Relaxed structures from a DFT study of W((CH3)3CN) adsorbed on Si-terminated tetragonal WSi2(112)

They can include metastable forms and reference structures, such as a clean host or a free molecule. Learned potentials proposed many of the starting structures, and made any amorphous part.

A slab (C4H9NSi60W25), relaxed in rev-vdW-DF2 with the first 48 atoms held:
99
Lattice="12.8777 0 0 -3.2607 9.6582 0 0 0 27.5" pbc="T T F"
Si 3.079 3.092 6
Si 9.518 3.092 6
Si -0.154 6.311 6
Si 6.285 6.311 6
Si 3.051 9.531 6
Si 9.49 9.531 6
Si 5.51 2.3 6.67
Si 11.949 2.3 6.67
Si 2.276 5.519 6.67
Si 8.715 5.519 6.67
Si -0.957 8.739 6.67
Si 5.482 8.739 6.67
W 1.479 1.485 7.322
W 7.918 1.485 7.322
W 4.685 4.705 7.322
W 11.124 4.705 7.322
W 1.451 7.924 7.322
W 7.89 7.924 7.322
Si 3.887 0.671 7.973
Si 10.326 0.671 7.973
Si 0.654 3.89 7.973
Si 7.093 3.89 7.973
Si 3.86 7.109 7.973
Si 10.299 7.109 7.973
Si 3.085 3.098 8.643
Si 9.524 3.098 8.643
Si -0.148 6.317 8.643
Si 6.29 6.317 8.643
Si 3.057 9.537 8.643
Si 9.496 9.537 8.643
W 5.493 2.283 9.294
W 11.932 2.283 9.294
W 2.26 5.503 9.294
W 8.699 5.503 9.294
W -0.973 8.722 9.294
W 5.465 8.722 9.294
Si 1.462 1.468 9.946
Si 7.901 1.468 9.946
Si 4.668 4.688 9.946
Si 11.107 4.688 9.946
Si 1.435 7.907 9.946
Si 7.874 7.907 9.946
Si 3.893 0.676 10.616
Si 10.332 0.676 10.616
Si 0.66 3.896 10.616
Si 7.099 3.896 10.616
Si 3.866 7.115 10.616
Si 10.304 7.115 10.616
W 6.279 6.305 11.246
W 3.071 3.087 11.27
W 9.513 3.107 11.286
W -0.147 6.304 11.268
W 3.059 9.533 11.29
W 9.487 9.528 11.314
Si 5.506 2.294 11.876
Si 11.924 2.302 11.88
Si 2.271 5.516 11.876
Si 8.712 5.51 11.89
Si -0.964 8.72 11.88
Si 5.474 8.733 11.888
Si 7.869 7.906 12.553
Si 1.468 1.466 12.721
Si 4.653 4.669 12.744
Si 7.914 1.462 12.793
Si 11.101 4.698 12.799
Si 1.43 7.899 12.803
W 3.91 0.707 13.182
W 10.352 0.695 13.186
W 0.687 3.923 13.181
W 7.106 3.918 13.176
W 3.895 7.122 13.178
W 10.327 7.138 13.184
Si 3.064 3.068 13.885
Si 9.527 3.086 13.904
Si -0.161 6.308 13.891
Si 6.246 6.259 13.906
Si 3.052 9.521 13.898
Si 9.444 9.464 14.111
Si -0.732 2.237 14.349
Si 5.546 2.383 14.38
Si 2.411 5.503 14.382
Si 8.676 5.605 14.416
Si 5.594 8.681 14.413
Si -0.926 8.821 14.363
W 7.855 7.872 15.222
N 7.9 7.925 16.994
H 6.988 5.863 18.43
C 7.832 7.871 18.424
H 5.658 8.024 18.443
H 8.769 5.906 18.515
H 6.501 9.594 18.531
H 12.308 0.006 18.664
H 9.98 8.145 18.657
C 7.847 6.396 18.862
C 6.524 8.549 18.872
C 9.049 8.617 19
H 7.798 6.321 19.958
H 6.442 8.532 19.969
H 9.026 8.597 20.1

A slab (C4H9NSi60W25), relaxed in rev-vdW-DF2 with the first 48 atoms held:
99
Lattice="12.8777 0 0 -3.2607 9.6582 0 0 0 27.5" pbc="T T F"
Si 3.079 3.092 6
Si 9.518 3.092 6
Si -0.154 6.311 6
Si 6.285 6.311 6
Si 3.051 9.531 6
Si 9.49 9.531 6
Si 5.51 2.3 6.67
Si 11.949 2.3 6.67
Si 2.276 5.519 6.67
Si 8.715 5.519 6.67
Si -0.957 8.739 6.67
Si 5.482 8.739 6.67
W 1.479 1.485 7.322
W 7.918 1.485 7.322
W 4.685 4.705 7.322
W 11.124 4.705 7.322
W 1.451 7.924 7.322
W 7.89 7.924 7.322
Si 3.887 0.671 7.973
Si 10.326 0.671 7.973
Si 0.654 3.89 7.973
Si 7.093 3.89 7.973
Si 3.86 7.109 7.973
Si 10.299 7.109 7.973
Si 3.085 3.098 8.643
Si 9.524 3.098 8.643
Si -0.148 6.317 8.643
Si 6.29 6.317 8.643
Si 3.057 9.537 8.643
Si 9.496 9.537 8.643
W 5.493 2.283 9.294
W 11.932 2.283 9.294
W 2.26 5.503 9.294
W 8.699 5.503 9.294
W -0.973 8.722 9.294
W 5.465 8.722 9.294
Si 1.462 1.468 9.946
Si 7.901 1.468 9.946
Si 4.668 4.688 9.946
Si 11.107 4.688 9.946
Si 1.435 7.907 9.946
Si 7.874 7.907 9.946
Si 3.893 0.676 10.616
Si 10.332 0.676 10.616
Si 0.66 3.896 10.616
Si 7.099 3.896 10.616
Si 3.866 7.115 10.616
Si 10.304 7.115 10.616
W 3.073 3.086 11.246
W 9.525 3.084 11.269
W -0.147 6.313 11.29
W 6.282 6.309 11.313
W 3.046 9.546 11.286
W 9.484 9.525 11.27
Si 5.506 2.291 11.89
Si 11.943 2.295 11.876
Si 2.268 5.514 11.887
Si 8.708 5.5 11.88
Si -0.96 8.733 11.876
Si 5.458 8.74 11.88
Si 4.663 4.687 12.553
Si 1.446 1.452 12.743
Si 7.88 7.905 12.72
Si 7.896 1.478 12.799
Si 11.102 4.679 12.802
Si 1.445 7.903 12.795
W 3.901 0.7 13.176
W 10.359 0.702 13.182
W 0.689 3.901 13.177
W 7.121 3.918 13.185
W 3.885 7.135 13.184
W 10.324 7.145 13.182
Si 3.039 3.042 13.907
Si 9.51 3.089 13.892
Si -0.154 6.301 13.899
Si 3.06 9.525 13.904
Si 9.475 9.508 13.885
Si 6.237 6.25 14.109
Si 12.072 2.294 14.383
Si 5.464 2.391 14.417
Si 2.381 5.466 14.412
Si 8.742 5.607 14.363
Si 5.663 8.687 14.35
Si -0.932 8.835 14.381
W 4.644 4.661 15.222
N 4.677 4.729 16.993
H 3.429 2.851 18.432
C 4.588 4.695 18.423
H 2.469 5.21 18.416
H 5.191 2.605 18.535
H 3.562 6.616 18.514
H 6.752 4.619 18.678
H 6.076 6.269 18.664
C 4.359 3.241 18.87
C 3.406 5.583 18.855
C 5.905 5.238 19.007
H 4.287 3.182 19.966
H 3.31 5.581 19.95
H 5.868 5.232 20.106

A slab (C4H9NSi60W25), relaxed in rev-vdW-DF2 with the first 48 atoms held:
99
Lattice="12.8777 0 0 -3.2607 9.6582 0 0 0 27.5" pbc="T T F"
Si 3.079 3.092 6
Si 9.518 3.092 6
Si -0.154 6.311 6
Si 6.285 6.311 6
Si 3.051 9.531 6
Si 9.49 9.531 6
Si 5.51 2.3 6.67
Si 11.949 2.3 6.67
Si 2.276 5.519 6.67
Si 8.715 5.519 6.67
Si -0.957 8.739 6.67
Si 5.482 8.739 6.67
W 1.479 1.485 7.322
W 7.918 1.485 7.322
W 4.685 4.705 7.322
W 11.124 4.705 7.322
W 1.451 7.924 7.322
W 7.89 7.924 7.322
Si 3.887 0.671 7.973
Si 10.326 0.671 7.973
Si 0.654 3.89 7.973
Si 7.093 3.89 7.973
Si 3.86 7.109 7.973
Si 10.299 7.109 7.973
Si 3.085 3.098 8.643
Si 9.524 3.098 8.643
Si -0.148 6.317 8.643
Si 6.29 6.317 8.643
Si 3.057 9.537 8.643
Si 9.496 9.537 8.643
W 5.493 2.283 9.294
W 11.932 2.283 9.294
W 2.26 5.503 9.294
W 8.699 5.503 9.294
W -0.973 8.722 9.294
W 5.465 8.722 9.294
Si 1.462 1.468 9.946
Si 7.901 1.468 9.946
Si 4.668 4.688 9.946
Si 11.107 4.688 9.946
Si 1.435 7.907 9.946
Si 7.874 7.907 9.946
Si 3.893 0.676 10.616
Si 10.332 0.676 10.616
Si 0.66 3.896 10.616
Si 7.099 3.896 10.616
Si 3.866 7.115 10.616
Si 10.304 7.115 10.616
W 9.512 3.086 11.246
W 3.086 3.085 11.268
W -0.158 6.309 11.314
W 6.292 6.314 11.29
W 3.044 9.525 11.27
W 9.486 9.546 11.286
Si 5.504 2.296 11.876
Si 11.945 2.29 11.89
Si 2.269 5.5 11.88
Si 8.707 5.513 11.888
Si -0.981 8.741 11.88
Si 5.478 8.733 11.876
Si 11.102 4.686 12.553
Si 7.886 1.45 12.744
Si 1.441 7.905 12.721
Si 1.457 1.478 12.799
Si 4.663 4.679 12.803
Si 7.886 7.901 12.793
W 3.92 0.704 13.181
W 10.339 0.698 13.176
W 0.683 3.918 13.184
W 7.129 3.902 13.178
W 3.883 7.146 13.182
W 10.325 7.134 13.187
Si 9.479 3.04 13.906
Si 3.072 3.089 13.891
Si 6.285 6.302 13.898
Si 3.036 9.507 13.885
Si 9.5 9.525 13.904
Si -0.2 6.245 14.112
Si -0.76 8.676 14.349
Si 5.643 2.285 14.382
Si 11.91 2.384 14.416
Si 8.828 5.461 14.412
Si 2.307 5.602 14.363
Si 5.516 8.823 14.38
W 11.088 4.651 15.222
N 11.125 4.696 16.994
H 11.123 2.45 18.442
H 9.006 3.848 18.385
C 11.039 4.628 18.423
H 9.104 5.627 18.474
H -0.161 3.244 18.564
H -0.013 5.782 18.708
H -1.499 6.766 18.665
C 9.556 4.689 18.83
C 11.666 3.299 18.883
C -1.067 5.819 19.018
H 9.456 4.64 19.924
H 11.624 3.217 19.979
H -1.114 5.797 20.117

A slab (C4H9NSi60W25), relaxed in rev-vdW-DF2 with the first 48 atoms held:
99
Lattice="12.8777 0 0 -3.2607 9.6582 0 0 0 27.5" pbc="T T F"
Si 3.079 3.092 6
Si 9.518 3.092 6
Si -0.154 6.311 6
Si 6.285 6.311 6
Si 3.051 9.531 6
Si 9.49 9.531 6
Si 5.51 2.3 6.67
Si 11.949 2.3 6.67
Si 2.276 5.519 6.67
Si 8.715 5.519 6.67
Si -0.957 8.739 6.67
Si 5.482 8.739 6.67
W 1.479 1.485 7.322
W 7.918 1.485 7.322
W 4.685 4.705 7.322
W 11.124 4.705 7.322
W 1.451 7.924 7.322
W 7.89 7.924 7.322
Si 3.887 0.671 7.973
Si 10.326 0.671 7.973
Si 0.654 3.89 7.973
Si 7.093 3.89 7.973
Si 3.86 7.109 7.973
Si 10.299 7.109 7.973
Si 3.085 3.098 8.643
Si 9.524 3.098 8.643
Si -0.148 6.317 8.643
Si 6.29 6.317 8.643
Si 3.057 9.537 8.643
Si 9.496 9.537 8.643
W 5.493 2.283 9.294
W 11.932 2.283 9.294
W 2.26 5.503 9.294
W 8.699 5.503 9.294
W -0.973 8.722 9.294
W 5.465 8.722 9.294
Si 1.462 1.468 9.946
Si 7.901 1.468 9.946
Si 4.668 4.688 9.946
Si 11.107 4.688 9.946
Si 1.435 7.907 9.946
Si 7.874 7.907 9.946
Si 3.893 0.676 10.616
Si 10.332 0.676 10.616
Si 0.66 3.896 10.616
Si 7.099 3.896 10.616
Si 3.866 7.115 10.616
Si 10.304 7.115 10.616
W 6.279 6.305 11.246
W 3.072 3.087 11.27
W 9.513 3.107 11.286
W -0.147 6.304 11.268
W 3.059 9.533 11.29
W 9.487 9.528 11.314
Si 5.506 2.294 11.876
Si 11.924 2.302 11.88
Si 2.271 5.516 11.876
Si 8.712 5.51 11.891
Si -0.964 8.72 11.88
Si 5.474 8.733 11.888
Si 7.869 7.905 12.553
Si 1.468 1.467 12.721
Si 4.653 4.669 12.744
Si 7.914 1.462 12.793
Si 11.101 4.698 12.799
Si 1.43 7.899 12.803
W 3.91 0.707 13.182
W 10.353 0.695 13.186
W 0.687 3.923 13.181
W 7.106 3.918 13.176
W 3.896 7.122 13.179
W 10.327 7.138 13.183
Si 3.064 3.068 13.885
Si 9.527 3.087 13.904
Si -0.161 6.308 13.891
Si 6.247 6.259 13.906
Si 3.052 9.521 13.898
Si 9.446 9.465 14.108
Si -0.733 2.238 14.35
Si 5.546 2.383 14.38
Si 2.411 5.504 14.382
Si 8.677 5.604 14.418
Si 5.594 8.681 14.412
Si -0.925 8.82 14.363
W 7.858 7.876 15.221
N 7.914 7.96 16.991
C 7.865 7.965 18.424
H 11.707 0.402 18.547
H 7.704 5.796 18.549
H 5.756 7.42 18.474
H 6.056 9.178 18.47
H 9.379 6.408 18.593
H 9.815 8.919 18.602
C 8.351 6.597 18.934
C 6.411 8.214 18.861
C 8.782 9.089 18.938
H 8.333 6.572 20.034
H 6.339 8.23 19.959
H 8.767 9.125 20.037

A slab (C4H9NSi60W25), relaxed in rev-vdW-DF2 with the first 48 atoms held:
99
Lattice="12.8777 0 0 -3.2607 9.6582 0 0 0 27.5" pbc="T T F"
Si 3.079 3.092 6
Si 9.518 3.092 6
Si -0.154 6.311 6
Si 6.285 6.311 6
Si 3.051 9.531 6
Si 9.49 9.531 6
Si 5.51 2.3 6.67
Si 11.949 2.3 6.67
Si 2.276 5.519 6.67
Si 8.715 5.519 6.67
Si -0.957 8.739 6.67
Si 5.482 8.739 6.67
W 1.479 1.485 7.322
W 7.918 1.485 7.322
W 4.685 4.705 7.322
W 11.124 4.705 7.322
W 1.451 7.924 7.322
W 7.89 7.924 7.322
Si 3.887 0.671 7.973
Si 10.326 0.671 7.973
Si 0.654 3.89 7.973
Si 7.093 3.89 7.973
Si 3.86 7.109 7.973
Si 10.299 7.109 7.973
Si 3.085 3.098 8.643
Si 9.524 3.098 8.643
Si -0.148 6.317 8.643
Si 6.29 6.317 8.643
Si 3.057 9.537 8.643
Si 9.496 9.537 8.643
W 5.493 2.283 9.294
W 11.932 2.283 9.294
W 2.26 5.503 9.294
W 8.699 5.503 9.294
W -0.973 8.722 9.294
W 5.465 8.722 9.294
Si 1.462 1.468 9.946
Si 7.901 1.468 9.946
Si 4.668 4.688 9.946
Si 11.107 4.688 9.946
Si 1.435 7.907 9.946
Si 7.874 7.907 9.946
Si 3.893 0.676 10.616
Si 10.332 0.676 10.616
Si 0.66 3.896 10.616
Si 7.099 3.896 10.616
Si 3.866 7.115 10.616
Si 10.304 7.115 10.616
W 6.279 6.305 11.246
W 3.072 3.087 11.27
W 9.513 3.107 11.286
W -0.147 6.304 11.269
W 3.059 9.533 11.29
W 9.487 9.528 11.314
Si 5.506 2.294 11.876
Si 11.924 2.302 11.88
Si 2.271 5.515 11.876
Si 8.712 5.51 11.891
Si -0.964 8.72 11.88
Si 5.474 8.733 11.887
Si 7.869 7.906 12.553
Si 1.468 1.467 12.72
Si 4.652 4.67 12.744
Si 7.913 1.463 12.793
Si 11.101 4.698 12.799
Si 1.43 7.899 12.803
W 3.911 0.707 13.182
W 10.353 0.696 13.186
W 0.687 3.923 13.181
W 7.107 3.918 13.176
W 3.895 7.121 13.178
W 10.327 7.138 13.185
Si 3.062 3.07 13.885
Si 9.527 3.087 13.904
Si -0.162 6.309 13.892
Si 6.245 6.26 13.906
Si 3.051 9.522 13.898
Si 9.443 9.466 14.111
Si -0.736 2.241 14.349
Si 5.536 2.393 14.38
Si 2.402 5.512 14.383
Si 8.674 5.607 14.417
Si 5.591 8.684 14.411
Si -0.932 8.829 14.363
W 7.851 7.875 15.222
N 7.881 7.941 16.994
H 5.644 7.514 18.39
C 7.786 7.909 18.423
H 7.471 5.754 18.474
H 6.066 9.247 18.456
H 11.769 0.296 18.634
H 9.183 6.244 18.589
H 9.792 8.718 18.692
C 6.339 8.247 18.825
C 8.16 6.496 18.904
C 8.763 8.95 19.001
H 6.232 8.232 19.919
H 8.103 6.438 20.001
H 8.715 8.952 20.1
